Relaxed structures: amorphous Ge47Te27Se26

A learned potential made each cell by melting and quenching, and DFT then relaxed it at 0 K.

A cell of the glass, with its volume free (47 Ge, 26 Se and 27 Te atoms), relaxed in r2SCAN+rVV10:
100
Lattice="14.3545 0 0 0 14.3545 0 0 0 14.3545" pbc="T T T"
Ge 6.43 4.36 0.035
Ge 5.91 8.125 0.09
Te 10.585 10.753 0.342
Ge 9.137 13.204 0.348
Se 8.161 7.35 0.39
Ge 0.648 2.263 1.111
Te 13.542 4.609 1.18
Te 1.231 10.082 1.219
Ge 2.236 7.661 1.492
Te 7.403 11.124 1.851
Se 12.148 7.752 1.97
Ge 4.687 7.524 2.159
Se 12.004 13.727 2.349
Te 2.939 3.784 2.432
Se 3.809 12.594 2.449
Ge 4.753 1.658 2.728
Te 6.743 3.726 2.719
Ge 9.566 9.579 2.73
Se 10.952 3.113 3.07
Ge 4.811 5.385 3.49
Ge 14.158 10.66 3.466
Ge 5.471 11.188 3.524
Ge 10.719 0.839 3.68
Se 1.392 6.974 3.66
Ge 13.591 8.236 3.792
Se 8.442 0.202 3.881
Ge 0.278 4.65 3.889
Se 4.656 9.006 4.013
Te 0.731 0.352 4.334
Se 9.291 6.178 4.382
Ge 2.495 12.795 4.405
Se 10.4 11.195 4.468
Ge 12.64 12.671 4.539
Ge 9.75 3.804 5.122
Se 1.697 10.654 5.097
Se 4.862 1.48 5.234
Ge 6.92 6.657 5.299
Te 12.787 6.345 5.398
Ge 7.569 2.416 5.546
Se 11.474 0.292 5.884
Ge 4.147 13.697 5.932
Ge 4.323 5.035 5.962
Te 5.937 11.829 6.063
Ge 9.157 13.407 6.09
Te 2.114 3.681 6.214
Ge 9.938 7.768 6.158
Ge 11.569 9.774 6.199
Se 7.665 8.51 6.662
Se 11.48 3.77 6.753
Se 3.878 7.188 6.927
Ge 0.813 0.045 6.98
Te 6.647 4.608 7.191
Ge 0.38 6.65 7.565
Se 13.812 12.574 7.552
Te 8.305 1.171 7.842
Ge 1.448 11.057 7.844
Se 2.987 14.085 7.986
Se 14.191 9.119 8.134
Se 10.268 10.724 8.12
Te 14.116 2.154 8.246
Ge 10.286 6.73 8.385
Ge 10.48 2.646 8.752
Ge 2.363 3.125 8.874
Ge 4.072 6.684 9.289
Te 12.688 6.094 9.387
Te 9.024 4.786 9.64
Ge 10.303 8.876 9.64
Te 3.828 9.24 9.837
Te 5.399 13.002 10.046
Te 1.815 5.525 10.111
Te 12.025 13.404 10.331
Ge 13.967 0.813 10.509
Ge 0.878 8.837 10.491
Ge 6.085 5.921 10.77
Se 1.023 11.34 10.778
Te 5.213 3.24 10.855
Ge 12.501 8.457 10.851
Te 8.128 9.284 11.088
Ge 7.874 2.48 11.268
Ge 6.902 0.115 11.606
Ge 10.31 0.73 11.663
Ge 1.719 0.172 11.839
Se 12.935 2.543 11.807
Ge 13.306 11.604 12.069
Ge 3.757 12.797 12.144
Se 8.757 12.988 12.166
Ge 3.073 8.961 12.417
Te 11.272 6.966 12.737
Te 4.389 6.544 12.901
Te 1.948 2.658 13.022
Ge 9.433 8.73 13.251
Ge 4.608 2.705 13.468
Se 0.178 13.5 13.49
Te 5.043 10.44 13.636
Se 8.146 2.792 13.701
Te 5.369 0.101 13.801
Ge 13.245 1.241 13.886
Te 0.721 6.372 13.995
Se 10.924 0.716 14.068
Ge 13.282 8.643 14.295

A cell of the glass, with its volume free (47 Ge, 26 Se and 27 Te atoms), relaxed in r2SCAN+rVV10:
100
Lattice="14.275 0 0 0 14.275 0 0 0 14.275" pbc="T T T"
Se 1.609 5.909 0.155
Se 12.13 5.773 0.299
Ge 8.06 6.051 0.511
Te 0.252 12.747 0.652
Ge 10.189 1.217 0.886
Se 7.744 1.209 1.136
Ge 0.732 0.95 1.232
Ge 14.142 4.358 1.288
Te 7.226 8.425 1.327
Ge 11.252 12.789 1.343
Ge 14.025 9.298 1.428
Te 11.359 9.764 1.537
Te 3.284 1.39 1.587
Te 3.438 8.548 2.077
Se 5.235 12.351 2.395
Ge 9.112 4.889 2.472
Ge 5.058 6.249 2.591
Ge 1.642 11.483 2.589
Te 11.058 3.088 2.727
Se 9.079 12.402 2.78
Ge 3.181 13.479 3.05
Ge 7.481 0.09 3.29
Se 13.959 1.298 3.384
Se 2.792 5.117 3.531
Ge 12.656 13.523 3.492
Se 7.226 3.937 3.589
Ge 5.014 10.216 3.558
Te 9.989 6.999 3.818
Te 13.954 8.031 3.865
Ge 7.344 9.273 3.978
Ge 2.304 7.392 4.278
Ge 9.397 1.6 4.472
Ge 12.406 5.802 4.588
Te 0.051 11.861 4.793
Te 5.898 7.277 5.063
Ge 9.695 12.066 5.099
Se 3.527 0.021 5.284
Se 10.954 10.106 5.398
Se 3.429 10.498 5.426
Ge 2.609 3.712 5.732
Te 11.218 14.182 5.682
Ge 7.928 4.686 5.785
Te 7.381 12.325 6.247
Ge 1.434 13.653 6.233
Ge 9.106 6.854 6.381
Se 9.448 2.917 6.465
Ge 3.637 8.091 6.522
Se 0.65 5.086 6.612
Se 0.004 1.15 6.808
Ge 12.745 3.704 6.774
Ge 7.698 9.576 7.012
Ge 6.003 4.211 7.233
Te 11.693 6.27 7.193
Se 3.903 5.239 7.312
Ge 4.734 11.674 7.267
Te 5.93 1.593 7.497
Ge 11.628 9.721 7.853
Te 1.008 8.716 8.28
Se 12.574 12.014 8.488
Te 2.372 12.703 8.536
Te 5.395 9.411 8.64
Se 9.276 9.903 8.944
Ge 9.3 12.459 8.928
Se 2.419 2.456 9.093
Ge 0.978 4.54 9.201
Se 7.257 4.851 9.196
Ge 0.274 1.094 9.325
Se 13.086 3.278 9.337
Ge 0.327 11.054 9.257
Ge 7.393 2.499 9.434
Se 9.593 1.606 9.533
Te 6.746 13.033 9.852
Ge 4.24 0.868 10.081
Ge 2.313 8.673 10.781
Te 10.412 6.087 10.915
Te 3.773 6.287 10.862
Ge 6.757 10.404 11.25
Ge 3.135 11.991 11.271
Ge 10.289 12.058 11.322
Te 14.128 7.485 11.403
Se 6.104 2.155 11.474
Se 7.071 7.721 11.645
Se 11.663 10.086 11.681
Ge 9.469 0.951 11.814
Ge 1.449 5.227 11.8
Te 0.605 11.396 11.839
Se 11.477 13.998 12.191
Ge 7.119 14.243 12.207
Se 3.17 14.266 12.307
Ge 12.059 4.458 12.35
Ge 9.089 7.183 12.818
Te 4.704 10.834 13.125
Ge 5.054 7.267 13.181
Te 9.77 3.135 13.277
Ge 10.196 9.4 13.438
Te 8.539 11.439 13.353
Te 14.092 2.434 13.61
Ge 5.08 13.572 13.846
Te 5.948 4.804 14.015
Ge 13.975 7.357 14.059

A cell of the glass, with its volume free (47 Ge, 26 Se and 27 Te atoms), relaxed in r2SCAN+rVV10:
100
Lattice="14.1941 0 0 0 14.1941 0 0 0 14.1941" pbc="T T T"
Ge 6.999 1.38 0.022
Te 0.128 5.626 0.155
Ge 2.065 7.583 0.259
Ge 11.973 7.125 0.504
Te 4.413 6.207 0.609
Te 9.549 9.725 0.595
Ge 0.565 0.697 0.707
Ge 5.383 9.633 0.666
Ge 3.298 3.568 0.79
Ge 1.34 9.912 1.267
Se 5.259 2.311 1.438
Ge 8.644 5.392 1.432
Te 13.741 12.574 1.385
Te 6.257 12.158 1.481
Ge 10.71 13.687 1.583
Se 10.934 4.52 1.667
Te 8.501 1.2 2.163
Ge 9.373 7.73 2.297
Ge 3.629 13.899 2.566
Te 1.651 1.789 2.889
Se 11.828 7.893 2.928
Se 4.198 9.431 2.874
Se 9.865 11.756 3.026
Ge 4.533 7.118 3.12
Se 12.015 1.319 3.393
Ge 11.538 5.583 3.752
Te 7.82 4.459 3.886
Ge 7.383 13.185 3.877
Se 2.511 12.082 4.016
Ge 0.247 12.743 3.976
Se 13.797 4.935 4.179
Se 2.611 6.206 4.206
Se 5.118 0.579 4.445
Te 8.106 8.716 4.355
Ge 6.526 6.628 4.508
Ge 10.082 2.239 4.563
Ge 1.348 8.511 4.687
Ge 13.989 0.979 4.753
Se 13.236 10.931 4.867
Ge 11.198 12.414 5.076
Ge 9.841 5.761 5.657
Te 5.993 11.335 5.76
Ge 13.665 3.324 5.972
Te 8.789 0.419 6.306
Se 3.115 9.013 6.327
Ge 4.425 13.414 6.357
Te 3.091 3.061 6.618
Ge 3.319 5.764 6.636
Se 5.775 6.195 6.695
Te 11.113 3.599 6.751
Se 11.723 7.697 6.787
Ge 14.146 7.916 6.843
Te 9.911 10.848 6.809
Ge 1.932 13.329 6.903
Ge 6.513 2.118 6.99
Ge 2.197 10.856 7.539
Ge 7.68 12.333 7.648
Te 12.662 14.151 7.625
Ge 0.895 3.207 8.091
Se 5.554 0.224 8.221
Te 0.86 5.992 8.561
Te 0 9.879 8.643
Ge 10.209 1.112 8.661
Te 7.413 8.859 8.663
Ge 11.429 11.834 8.9
Se 7.884 2.772 9.053
Ge 8.641 6.394 9.133
Ge 10.975 7.459 9.077
Ge 4.844 8.133 9.421
Se 2.03 13.789 9.478
Te 3.871 10.73 9.616
Se 9.512 13.208 9.888
Ge 13.981 0.093 9.954
Ge 12.854 6.093 10.085
Se 11.166 9.507 10.467
Te 11.842 3.77 10.653
Te 5.11 5.07 10.753
Ge 6.49 2.917 10.938
Se 1.7 3.538 11.145
Ge 7.49 9.818 11.147
Ge 13.889 2.233 11.329
Te 6.39 12.206 11.311
Ge 1.805 10.3 11.424
Se 12.939 12.765 11.473
Se 4.949 1.183 11.554
Se 9.091 6.482 11.622
Ge 10.911 0.103 11.734
Te 2.315 7.589 11.732
Se 5.627 8.432 11.902
Ge 13.959 7.138 12.152
Ge 9.528 8.835 12.191
Ge 3.175 2.4 12.719
Ge 6.676 6.189 12.671
Te 8.347 3.047 12.77
Se 2.172 0.242 13.218
Se 9.806 12.709 13.439
Te 13.393 9.361 13.539
Ge 7.418 13.185 13.525
Te 12.867 2.044 13.759
Te 3.181 10.969 13.771

A cell of the glass, with its volume free (47 Ge, 26 Se and 27 Te atoms), relaxed in r2SCAN+rVV10:
100
Lattice="14.1778 0 0 0 14.1778 0 0 0 14.1778" pbc="T T T"
Ge 12.571 12.805 0.002
Ge 5.619 10.293 0.212
Ge 1.669 13.83 0.46
Ge 12.349 2.543 0.752
Se 5.856 13.357 0.891
Ge 11.516 7.784 0.963
Ge 8.036 5.452 1.11
Te 5.366 5.644 1.07
Te 3.117 10.766 1.199
Ge 2.218 8.352 1.455
Te 9.33 0.687 1.961
Se 14.106 8.655 2.046
Ge 13.955 13.24 2.076
Ge 8.862 12.111 2.209
Se 10.873 10.681 2.301
Te 1.419 4.293 2.41
Te 6.781 9.065 2.363
Ge 4.103 3.095 2.462
Ge 6.792 1.623 2.669
Se 10.893 4.296 2.872
Te 12.979 1.185 3.165
Se 3.07 0.672 3.276
Ge 8.874 5.574 3.537
Ge 5.692 6.833 3.529
Ge 6.442 11.581 3.47
Se 3.248 7.667 3.688
Ge 14.174 7.395 4.222
Ge 9.987 2.451 4.25
Se 7.704 3.466 4.337
Te 14.062 11.885 4.322
Ge 1.078 2.289 4.374
Ge 2.525 5.408 4.472
Ge 11.549 11.173 4.525
Se 11.739 7.197 4.597
Se 6.736 0.13 4.675
Se 4.423 4.034 4.784
Te 3.865 11.397 4.929
Ge 4.412 14.007 5.057
Se 9.927 12.681 5.433
Ge 7.974 11.229 5.491
Se 8.88 8.958 5.578
Te 13.086 3.962 5.682
Ge 11.383 9.119 5.896
Te 0.604 9.277 6.123
Ge 1.028 5.325 6.45
Se 0.732 0.226 6.822
Te 4.982 7.929 6.796
Te 9.175 5.951 7.074
Se 4.612 0.801 7.216
Se 11.339 0.768 7.317
Ge 4.681 10.503 7.283
Ge 13.386 2.021 7.469
Ge 9.836 3.043 7.506
Ge 6.728 4.683 7.744
Ge 7.711 8.377 7.783
Ge 0.93 7.354 7.853
Ge 2.467 1.357 7.98
Te 7.009 11.511 7.956
Ge 1.995 3.799 8.135
Se 7.577 2.301 8.197
Ge 11.944 9.116 8.35
Se 2.817 11.029 8.664
Se 12.943 7.034 8.956
Ge 3.135 7.677 9.187
Te 13.118 11.32 9.19
Te 3.821 4.982 9.437
Te 13.986 3.516 9.676
Ge 11.533 0.433 9.759
Ge 9.911 6.048 9.87
Te 9.764 9.179 9.871
Se 9.505 13.283 9.962
Te 10.588 3.146 10.271
Te 7.25 5.61 10.402
Te 2.471 0.907 10.595
Ge 10.905 11.485 10.64
Ge 7.816 2.979 10.852
Se 5.476 9.624 10.879
Te 6.39 13.736 10.907
Ge 5.334 2.073 11.044
Ge 3.233 10.582 11.091
Ge 3.94 13.006 11.445
Te 1.091 8.327 11.473
Ge 0.225 5.745 11.62
Ge 13.861 0.799 11.827
Ge 10.116 5.687 12.607
Se 0.44 12.597 12.796
Te 5.302 7.918 12.917
Te 2.407 4.938 12.977
Se 12.001 9.08 13.075
Ge 11.029 11.208 13.115
Se 11.559 0.634 13.303
Ge 2.712 7.424 13.32
Se 4.792 2.217 13.455
Ge 7.731 14.021 13.473
Te 8.813 3.497 13.612
Te 12.629 5.57 13.728
Ge 4.055 14.128 13.687
Se 8.705 11.531 13.847
Te 0.816 2.118 14.011
Se 8.972 7.366 14.07

A cell of the glass, with its volume free (47 Ge, 26 Se and 27 Te atoms), relaxed in r2SCAN+rVV10:
100
Lattice="14.1903 0 0 0 14.1903 0 0 0 14.1903" pbc="T T T"
Ge 6.266 3.94 0.275
Ge 5.977 7.568 0.316
Ge 10.889 11.646 0.391
Se 4.063 0.462 0.469
Ge 12.09 1.828 0.521
Ge 12.959 8.649 0.571
Ge 10.628 7.515 0.753
Te 6.027 11.434 1.003
Te 3.301 7.488 1.123
Ge 0.373 4.238 1.233
Ge 9.777 2.029 1.305
Ge 4.075 2.81 1.263
Te 2.241 11.667 1.459
Se 9.591 9.533 1.637
Se 8.89 14.044 1.821
Te 14.126 1.521 2.108
Ge 0.179 10.145 2.237
Te 6.762 5.697 2.293
Ge 9.468 5.913 2.499
Ge 3.757 9.665 2.845
Te 12.589 12.022 2.862
Se 12.955 6.83 2.953
Se 6.375 2.046 3.144
Te 10.195 3.555 3.376
Ge 6.321 13.828 3.74
Te 3.159 4.353 4.015
Te 3.592 14.073 4.417
Te 1.533 9.504 4.471
Ge 0.615 6.229 4.672
Ge 1.389 2.399 4.834
Ge 11.904 7.99 4.752
Ge 11.692 10.583 4.925
Te 9.02 10.982 4.912
Ge 5.03 2.806 5.005
Te 9.556 6.826 5.023
Te 4.855 7.132 5.081
Se 13.667 4 5.165
Se 5.341 11.147 5.285
Se 0.178 13.784 5.58
Ge 3.02 11.709 5.807
Te 7.149 4.329 5.881
Te 11.028 1.539 6.11
Se 7.266 0.065 6.419
Ge 12.705 12.253 6.543
Se 13.446 7.339 6.556
Ge 5.684 9.135 6.552
Ge 8.576 2.118 6.696
Ge 4.392 1.087 6.826
Ge 2.8 6.855 6.799
Ge 8.202 9.107 7.014
Ge 9.04 12.625 7.005
Ge 12.532 4.971 7.249
Se 2.182 2.354 7.274
Ge 1.119 0.264 7.702
Se 0.148 10.963 7.688
Ge 11.145 13.709 7.976
Ge 6.034 4.929 8.272
Se 10.957 8.682 8.269
Te 3.635 9.16 8.272
Se 3.707 5.126 8.393
Se 2.944 12.973 8.393
Te 7.651 11.224 8.754
Ge 8.72 2.598 9.101
Ge 12.829 9.884 9.107
Te 7.087 7.121 9.319
Se 13.71 0.485 9.432
Te 0.2 4.84 9.44
Te 10.255 4.602 9.734
Te 6.304 2.958 9.952
Ge 9.732 9.957 10.135
Se 11.593 11.643 10.159
Te 9.714 0.523 10.264
Ge 4.481 7.579 10.435
Se 0.197 8.64 10.355
Ge 13.639 2.614 10.727
Ge 3.042 13.585 10.724
Se 3.054 1.732 10.964
Ge 12.884 6.792 10.996
Se 5.289 12.949 11.427
Ge 8.073 5.529 11.508
Ge 11.207 2.561 11.553
Se 5.94 9.347 11.649
Se 1.295 12.247 11.711
Te 9.644 7.623 12.38
Ge 1.179 1.983 12.484
Te 8.88 11.911 12.507
Ge 2.501 8.082 12.768
Ge 5.699 0.907 12.928
Se 5.632 5.728 12.861
Ge 4.78 11.021 12.868
Te 12.244 14.08 13
Se 12.495 10.351 13.158
Ge 2.334 10.621 13.209
Te 8.672 3.19 13.422
Te 0.178 6.813 13.398
Se 2.215 3.805 13.713
Se 12.57 4.007 13.841
Ge 7.951 9.559 13.817
Ge 0.677 14.094 13.937
Ge 7.457 13.477 14.072

A cell of the glass, with its volume free (47 Ge, 26 Se and 27 Te atoms), relaxed in r2SCAN+rVV10:
100
Lattice="14.2679 0 0 0 14.2679 0 0 0 14.2679" pbc="T T T"
Se 3.661 4.938 0.06
Ge 1.862 3.416 0.209
Se 7.098 6.586 0.327
Ge 1.28 11.299 0.344
Ge 9.573 6.889 0.506
Se 13.028 10.897 0.48
Ge 12.672 2.78 0.581
Ge 10.91 14.121 0.747
Ge 5.429 2.618 0.863
Te 2.983 1.101 0.954
Te 9.832 9.518 1.365
Te 5.821 10.168 1.402
Te 6.968 0.19 1.562
Ge 4.799 12.763 1.607
Se 0.266 3.679 1.901
Ge 12.484 8.931 1.994
Te 1.696 9.077 2.026
Se 11.297 1.851 2.369
Ge 9.007 3.099 2.504
Te 10.269 5.568 2.885
Ge 4.276 8.494 2.974
Te 5.801 4.411 3.111
Ge 7.86 9.834 3.066
Te 0.879 13.119 3.297
Ge 9.627 13.061 3.548
Se 7.075 7.879 4.094
Ge 1.399 10.705 4.134
Ge 12.107 10.092 4.236
Se 2.064 5.554 4.386
Se 3.836 1.797 4.493
Se 8.269 11.348 4.801
Se 11.693 12.36 4.802
Ge 4.482 6.143 4.925
Ge 9.082 6.881 4.896
Ge 3.624 10.065 4.915
Se 14.054 2.168 5.106
Te 4.622 12.499 5.186
Se 9.813 2.664 5.403
Ge 5.925 3.05 5.488
Ge 9.275 0.363 5.59
Ge 10.983 8.306 5.628
Se 14.078 9.81 5.628
Ge 0.448 14.212 5.683
Te 12.652 6.202 5.787
Ge 2.375 3.614 6.009
Ge 2.951 0.221 6.083
Ge 1.06 6.877 6.374
Se 8.206 5.582 6.61
Se 3.695 8.634 6.826
Te 6.974 0.346 7.001
Se 4.566 4.642 6.995
Ge 6.547 11.893 7.079
Ge 13.158 2.873 7.289
Ge 10.658 3.638 7.548
Ge 10.726 14.051 7.469
Ge 13.149 13.439 7.585
Se 10.806 8.665 7.967
Te 1.72 11.775 8.062
Se 3.638 1.122 8.215
Te 0.689 4.691 8.195
Se 7.302 8.652 8.406
Ge 12.561 6.569 8.513
Ge 13.311 11.062 8.647
Te 9.429 12.049 8.72
Ge 9.022 6.861 8.757
Se 10.102 1.618 8.981
Ge 2.877 9.496 9.057
Te 14.018 1.149 9.15
Te 0.271 8.442 9.389
Ge 5.433 7.257 9.538
Ge 3.225 13.412 9.495
Ge 7.681 14.061 9.621
Te 5.502 12.106 9.792
Ge 7.726 9.945 10.553
Se 6.766 5.395 10.729
Te 2.542 6.683 10.773
Ge 11.792 1.393 11.033
Ge 10.6 13.101 11.029
Te 13.055 12.022 11.141
Te 11.551 4.253 11.257
Ge 14.106 5.581 11.351
Se 1.984 13.874 11.472
Te 9.603 8.233 11.709
Se 5.692 8.746 11.712
Ge 3.669 4.331 11.846
Te 5.48 2.003 11.932
Te 1.096 3.168 12.015
Ge 7.32 7.078 12.298
Se 1.5 10.025 12.439
Ge 13.268 9.454 12.513
Ge 3.811 0.226 12.858
Te 9.16 12.011 12.98
Te 9.498 1.383 13.105
Ge 7.24 14.044 13.108
Ge 2.215 7.706 13.307
Se 4.807 12.393 13.374
Te 13.333 0.481 13.722
Ge 11.368 4.77 13.839
Te 13.938 6.736 13.82
Se 8.923 3.632 14.168
